Relaxed point defects in SiCH2 (P3m1)

Each is one defect in a periodic cell, named by the atoms that it adds and removes. Nearby atoms may have rearranged, and its site needn't be the most stable one. Unless it was free, the lattice is the bulk crystal's, which may come from another functional.

One Si vacancy (C24H48Si23), relaxed in r2SCAN:
95
Lattice="0 0 10.0811 9.3131 5.3769 0 -9.3131 5.3769 0" pbc="T T T"
H -3.16 3.619 0.829
H -7.666 6.22 0.831
H -1.297 1.131 0.902
H -0.074 3.249 0.902
H 3.106 3.582 0.869
H 6.217 3.618 0.883
H -4.64 6.297 0.878
H -1.561 6.302 0.864
H 1.529 6.252 0.883
H 4.629 6.269 0.864
H 3.094 8.938 0.878
H 0.005 8.964 0.869
C -3.15 3.613 1.928
C -0.067 3.669 1.906
C -7.666 6.22 1.927
C 7.656 6.292 1.906
C 3.104 3.582 1.969
C 6.219 3.618 1.984
C -4.64 6.292 1.978
C -1.562 6.291 1.964
C 1.53 6.251 1.984
C 4.638 6.276 1.964
C 3.099 8.941 1.978
C 0.004 8.966 1.969
H 0.745 1.364 2.241
Si -3.123 1.841 2.492
Si 1.525 4.422 2.516
Si -4.676 4.494 2.517
Si -1.602 4.475 2.492
Si 4.652 4.495 2.528
Si 7.8 4.536 2.516
Si -6.19 7.171 2.524
Si -3.095 7.191 2.533
Si -0.013 7.169 2.528
Si 3.092 7.154 2.533
Si 1.562 9.843 2.524
H -3.128 1.831 3.988
H 3.111 1.803 4.021
H 1.497 4.423 4.011
H -4.661 4.486 4.013
H -1.596 4.485 3.988
H 4.642 4.497 4.024
H 7.785 4.56 4.011
H 3.096 7.147 4.029
H -3.088 7.191 4.029
H -0.02 7.177 4.024
H 1.548 9.849 4.021
H 1.549 0.9 5.892
H -6.213 3.587 5.897
H -3.11 3.59 5.901
H -0.009 3.595 5.897
H 3.099 3.594 5.899
H 6.202 3.591 5.902
H -4.659 6.279 5.897
H -1.557 6.278 5.903
H 1.545 6.279 5.902
H 4.652 6.278 5.903
H 7.749 6.278 5.897
H -0.009 8.964 5.899
C -1.558 0.902 6.998
C 1.546 0.902 6.993
C -6.215 3.589 6.997
C -3.111 3.59 7.002
C -0.007 3.59 6.998
C 3.098 3.591 7
C 6.203 3.591 7.003
C -4.662 6.279 6.997
C -1.558 6.278 7.004
C 1.546 6.278 7.003
C 4.651 6.279 7.004
C -0.007 8.966 7
Si -0.006 1.797 7.549
Si 3.098 1.798 7.547
Si -7.767 4.486 7.547
Si -4.663 4.487 7.55
Si -3.11 1.798 7.555
Si -1.558 4.485 7.555
Si 1.546 4.485 7.553
Si 4.65 4.486 7.554
Si 7.755 4.487 7.553
Si -3.111 7.175 7.553
Si -0.006 7.175 7.554
Si 3.098 7.175 7.553
H 0 1.795 9.044
H 3.098 1.795 9.043
H -7.765 4.488 9.043
H -4.668 4.489 9.046
H 1.543 4.482 9.05
H 7.757 4.491 9.05
H -3.115 7.174 9.049
H 3.097 7.178 9.049
H -3.106 1.797 9.051
H -1.555 4.483 9.051
H 4.648 4.484 9.051
H -0.005 7.178 9.051
